Relaxed structures: R-3m MgCN2(01-12) on I41/a CaMoO4(001)

5 cells of MgCN2(01-12) on 3 of CaMoO4(001), with [01-1-1] along [100]; the film is strained by +2.9% and −3.6% in the plane and −0.1% along its normal. The learned potential PET-MAD placed the film on the substrate, for up to three pairs of terminations. DFT then relaxed up to 6 Å on each side of the interface, with the rest of the substrate held and the rest of the film rigid, and the same atoms of each slab alone.

The interface (35 C, 21 Ca, 35 Mg, 21 Mo, 70 N and 84 O atoms), relaxed in r2SCAN+rVV10:
266
Lattice="5.2092 0 0 0 15.6275 0 0 0 50.4" pbc="T T F"
O 4.327 1.164 6.697
O 0.876 4.057 6.695
O 4.327 6.373 6.697
O 0.876 9.266 6.695
O 4.327 11.582 6.697
O 0.876 14.475 6.695
Mo 5.205 0.004 7.67
Ca 2.602 2.605 7.723
Mo 5.205 5.213 7.67
Ca 2.602 7.814 7.723
Mo 5.205 10.422 7.67
Ca 2.602 13.023 7.723
O 1.283 0.893 8.574
O 3.923 4.317 8.573
O 1.283 6.103 8.574
O 3.923 9.527 8.573
O 1.283 11.312 8.574
O 3.923 14.736 8.573
O 3.955 1.758 9.509
O 1.255 3.451 9.512
O 3.955 6.967 9.509
O 1.255 8.66 9.512
O 3.955 12.176 9.509
O 1.255 13.869 9.512
Ca 2.603 0 10.447
Ca 2.603 5.21 10.447
Ca 2.603 10.419 10.447
Mo 0 2.604 10.452
Mo 0 7.814 10.452
Mo 0 13.023 10.452
O 0.802 1.357 11.423
O 4.406 3.852 11.423
O 0.802 6.566 11.423
O 4.406 9.061 11.423
O 0.802 11.775 11.423
O 4.406 14.27 11.423
O 3.404 1.343 12.333
O 1.805 3.866 12.333
O 3.404 6.552 12.333
O 1.805 9.076 12.333
O 3.404 11.761 12.333
O 1.805 14.285 12.333
Ca 0 0 13.3
Mo 2.605 2.605 13.3
Ca 0 5.209 13.3
Mo 2.605 7.814 13.3
Ca 0 10.418 13.3
Mo 2.605 13.023 13.3
O 1.343 1.805 14.268
O 3.866 3.404 14.268
O 1.343 7.015 14.268
O 3.866 8.613 14.268
O 1.343 12.224 14.268
O 3.866 13.822 14.268
O 3.866 0.799 15.159
O 1.343 4.41 15.159
O 3.866 6.008 15.159
O 1.343 9.619 15.159
O 3.866 11.217 15.159
O 1.343 14.828 15.159
Mo 2.605 0 16.127
Ca 0 2.605 16.127
Mo 2.605 5.209 16.127
Ca 0 7.814 16.127
Mo 2.605 10.418 16.127
Ca 0 13.023 16.127
O 1.805 1.262 17.095
O 3.404 3.947 17.095
O 1.805 6.471 17.095
O 3.404 9.157 17.095
O 1.805 11.68 17.095
O 3.404 14.366 17.095
O 4.41 1.262 17.985
O 0.799 3.947 17.985
O 4.41 6.471 17.985
O 0.799 9.157 17.985
O 4.41 11.68 17.985
O 0.799 14.366 17.985
Mo 0 0 18.953
Ca 2.605 2.605 18.953
Mo 0 5.209 18.953
Ca 2.605 7.814 18.953
Mo 0 10.418 18.953
Ca 2.605 13.023 18.953
O 1.262 0.799 19.921
O 3.947 4.41 19.921
O 1.262 6.008 19.921
O 3.947 9.619 19.921
O 1.262 11.217 19.921
O 3.947 14.828 19.921
O 3.986 1.816 20.849
O 1.2 8.606 20.823
O 3.968 12.212 20.764
O 1.228 13.851 20.79
O 1.226 3.424 20.854
O 3.968 7.006 20.876
Ca 2.602 10.379 21.738
Mo 5.206 13.012 21.748
Ca 2.635 0.014 21.774
Ca 2.624 5.199 21.824
Mo 0.012 2.604 21.852
Mo 0.004 7.8 21.857
O 0.919 1.352 22.736
O 0.892 11.792 22.674
O 4.342 3.831 22.826
O 0.887 6.535 22.752
O 4.302 9.025 22.804
O 4.354 14.207 22.776
O 1.634 9.097 23.539
O 3.522 11.668 23.488
O 3.615 1.29 23.634
O 1.767 14.368 23.582
O 1.696 3.854 23.654
O 3.584 6.585 23.739
Mo 2.604 12.963 24.345
Mo 2.605 2.526 24.478
Mo 2.619 7.921 24.488
Ca 5.178 10.448 24.592
Ca 0.025 15.469 24.648
Ca 0.027 5.195 24.667
O 1.4 12.153 25.265
O 1.497 1.552 25.381
O 1.497 7.032 25.456
O 3.616 3.393 25.642
O 3.566 8.959 25.578
O 3.711 13.611 25.552
N 5.173 5.17 27.258
N 5.098 11.264 27.304
N 0.08 14.673 27.361
N 5.2 2.019 27.741
C 1.124 5.156 27.669
N 5.184 8.21 27.746
C 1.061 11.31 27.673
Mg 3.82 12.978 27.66
C 1.239 14.608 27.737
Mg 3.778 3.545 27.759
Mg 3.731 9.734 27.826
C 1.178 2 27.959
Mg 3.795 6.683 28.002
C 1.156 8.203 27.973
N 2.235 11.359 28.036
Mg 3.852 0.472 28.07
N 2.279 5.129 28.08
N 2.403 14.535 28.127
N 2.386 1.982 28.21
N 2.362 8.199 28.238
N 4.004 12.927 29.904
N 3.974 3.614 30.01
N 3.961 9.848 30.033
N 3.968 6.642 30.104
N 3.994 0.413 30.155
Mg 2.52 11.375 30.336
C 5.146 12.927 30.342
Mg 2.556 2.015 30.413
C 5.125 3.578 30.41
Mg 2.509 5.106 30.408
Mg 2.54 8.258 30.419
C 5.12 9.827 30.418
Mg 2.555 14.472 30.395
C 5.169 0.417 30.487
C 5.133 6.657 30.466
N 1.133 0.419 30.82
N 1.074 3.543 30.811
N 1.091 6.672 30.827
N 1.073 9.805 30.806
N 1.083 12.93 30.778
N 2.843 2.037 32.554
N 2.843 5.162 32.554
N 2.843 8.288 32.554
N 2.843 11.413 32.554
N 2.843 14.539 32.554
Mg 1.367 0.374 33.022
C 3.969 1.934 33.022
Mg 1.367 3.499 33.022
C 3.969 5.059 33.022
Mg 1.367 6.625 33.022
C 3.969 8.185 33.022
Mg 1.367 9.75 33.022
C 3.969 11.31 33.022
Mg 1.367 12.876 33.022
C 3.969 14.436 33.022
N 5.095 1.833 33.489
N 5.095 4.958 33.489
N 5.095 8.084 33.489
N 5.095 11.209 33.489
N 5.095 14.335 33.489
N 1.775 0.474 35.16
N 1.775 3.6 35.16
N 1.775 6.725 35.16
N 1.775 9.851 35.16
N 1.775 12.976 35.16
C 2.901 0.371 35.628
Mg 0.299 1.936 35.628
C 2.901 3.497 35.628
Mg 0.299 5.062 35.628
C 2.901 6.622 35.628
Mg 0.299 8.187 35.628
C 2.901 9.748 35.628
Mg 0.299 11.313 35.628
C 2.901 12.873 35.628
Mg 0.299 14.438 35.628
N 4.027 0.27 36.095
N 4.027 3.396 36.095
N 4.027 6.521 36.095
N 4.027 9.647 36.095
N 4.027 12.772 36.095
N 0.707 2.037 37.767
N 0.707 5.162 37.767
N 0.707 8.288 37.767
N 0.707 11.413 37.767
N 0.707 14.539 37.767
Mg 4.44 0.374 38.235
C 1.833 1.934 38.235
Mg 4.44 3.499 38.235
C 1.833 5.059 38.235
Mg 4.44 6.625 38.235
C 1.833 8.185 38.235
Mg 4.44 9.75 38.235
C 1.833 11.31 38.235
Mg 4.44 12.876 38.235
C 1.833 14.436 38.235
N 2.958 1.833 38.702
N 2.958 4.958 38.702
N 2.958 8.084 38.702
N 2.958 11.209 38.702
N 2.958 14.335 38.702
N 4.734 0.323 40.44
N 4.734 3.449 40.44
N 4.734 6.574 40.44
N 4.734 9.7 40.44
N 4.734 12.825 40.44
C 0.689 0.317 40.811
C 0.689 3.442 40.811
C 0.689 6.568 40.811
C 0.689 9.693 40.811
C 0.689 12.819 40.811
Mg 3.293 1.877 40.866
Mg 3.293 5.002 40.866
Mg 3.293 8.128 40.866
Mg 3.293 11.254 40.866
Mg 3.293 14.379 40.866
N 1.848 0.311 41.179
N 1.848 3.436 41.179
N 1.848 6.562 41.179
N 1.848 9.687 41.179
N 1.848 12.812 41.179
N 3.465 1.877 43.14
N 3.465 5.002 43.14
N 3.465 8.128 43.14
N 3.465 11.253 43.14
N 3.465 14.379 43.14
Mg 2.003 0.313 43.329
Mg 2.003 3.439 43.329
Mg 2.003 6.564 43.329
Mg 2.003 9.69 43.329
Mg 2.003 12.815 43.329
C 4.664 1.877 43.447
C 4.664 5.003 43.447
C 4.664 8.128 43.447
C 4.664 11.254 43.447
C 4.664 14.379 43.447
N 0.636 1.879 43.7
N 0.636 5.005 43.7
N 0.636 8.13 43.7
N 0.636 11.256 43.7
N 0.636 14.381 43.7

The strained slab of R-3m MgCN2(01-12) alone (35 C, 35 Mg and 70 N atoms), relaxed in r2SCAN+rVV10:
140
Lattice="5.2092 0 0 0 15.6275 0 0 0 30.24" pbc="T T F"
N 0.019 1.995 7.032
N 0.019 5.121 7.033
N 0.019 8.246 7.032
N 0.019 11.372 7.032
N 0.019 14.497 7.032
C 1.203 1.994 7.293
C 1.204 5.12 7.293
C 1.204 8.245 7.293
C 1.203 11.371 7.293
C 1.203 14.496 7.293
Mg 3.865 0.432 7.431
Mg 3.865 3.557 7.431
Mg 3.865 6.683 7.431
Mg 3.865 9.808 7.431
Mg 3.865 12.934 7.431
N 2.405 1.994 7.594
N 2.405 5.119 7.594
N 2.405 8.245 7.594
N 2.405 11.37 7.594
N 2.405 14.496 7.594
N 4.009 0.434 9.568
N 4.009 3.559 9.568
N 4.009 6.685 9.568
N 4.009 9.81 9.568
N 4.009 12.936 9.568
C 5.173 0.427 9.933
Mg 2.567 1.992 9.885
C 5.173 3.553 9.933
Mg 2.567 5.117 9.885
C 5.173 6.678 9.933
Mg 2.567 8.243 9.885
C 5.173 9.804 9.933
Mg 2.567 11.369 9.885
C 5.173 12.93 9.933
Mg 2.567 14.494 9.885
N 1.132 0.421 10.299
N 1.131 3.547 10.299
N 1.131 6.672 10.299
N 1.132 9.798 10.299
N 1.131 12.923 10.299
N 2.885 2.036 12.047
N 2.885 5.162 12.047
N 2.885 8.287 12.047
N 2.885 11.413 12.047
N 2.885 14.538 12.047
Mg 1.409 0.373 12.515
C 4.011 1.933 12.515
Mg 1.409 3.499 12.515
C 4.011 5.059 12.515
Mg 1.409 6.624 12.515
C 4.011 8.184 12.515
Mg 1.409 9.749 12.515
C 4.011 11.31 12.515
Mg 1.409 12.875 12.515
C 4.011 14.435 12.515
N 5.137 1.832 12.982
N 5.137 4.958 12.982
N 5.137 8.083 12.982
N 5.137 11.209 12.982
N 5.137 14.334 12.982
N 1.817 0.473 14.653
N 1.817 3.599 14.653
N 1.817 6.724 14.653
N 1.817 9.85 14.653
N 1.817 12.976 14.653
C 2.943 0.37 15.121
Mg 0.341 1.936 15.121
C 2.943 3.496 15.121
Mg 0.341 5.061 15.121
C 2.943 6.622 15.121
Mg 0.341 8.187 15.121
C 2.943 9.747 15.121
Mg 0.341 11.312 15.121
C 2.943 12.873 15.121
Mg 0.341 14.438 15.121
N 4.069 0.269 15.588
N 4.069 3.395 15.588
N 4.069 6.52 15.588
N 4.069 9.646 15.588
N 4.069 12.771 15.588
N 0.749 2.036 17.26
N 0.749 5.162 17.26
N 0.749 8.287 17.26
N 0.749 11.413 17.26
N 0.749 14.538 17.26
Mg 4.482 0.373 17.728
C 1.875 1.933 17.728
Mg 4.482 3.499 17.728
C 1.875 5.059 17.728
Mg 4.482 6.624 17.728
C 1.875 8.184 17.728
Mg 4.482 9.749 17.728
C 1.875 11.31 17.728
Mg 4.482 12.875 17.728
C 1.875 14.435 17.728
N 3.001 1.832 18.195
N 3.001 4.958 18.195
N 3.001 8.083 18.195
N 3.001 11.209 18.195
N 3.001 14.334 18.195
N 4.776 0.323 19.933
N 4.776 3.448 19.933
N 4.776 6.574 19.933
N 4.776 9.699 19.933
N 4.776 12.825 19.933
C 0.731 0.316 20.304
C 0.731 3.442 20.304
C 0.731 6.567 20.304
C 0.731 9.693 20.304
C 0.731 12.818 20.304
Mg 3.336 1.876 20.359
Mg 3.336 5.002 20.359
Mg 3.336 8.127 20.359
Mg 3.336 11.253 20.359
Mg 3.336 14.378 20.359
N 1.891 0.31 20.672
N 1.891 3.435 20.672
N 1.891 6.561 20.672
N 1.891 9.686 20.672
N 1.891 12.812 20.672
N 3.507 1.876 22.633
N 3.507 5.002 22.633
N 3.507 8.127 22.633
N 3.507 11.252 22.633
N 3.507 14.378 22.633
Mg 2.046 0.313 22.822
Mg 2.046 3.438 22.822
Mg 2.046 6.564 22.822
Mg 2.046 9.689 22.822
Mg 2.046 12.815 22.822
C 4.706 1.877 22.94
C 4.706 5.002 22.94
C 4.706 8.128 22.94
C 4.706 11.253 22.94
C 4.706 14.379 22.94
N 0.679 1.879 23.193
N 0.679 5.004 23.193
N 0.679 8.13 23.193
N 0.679 11.255 23.193
N 0.679 14.381 23.193
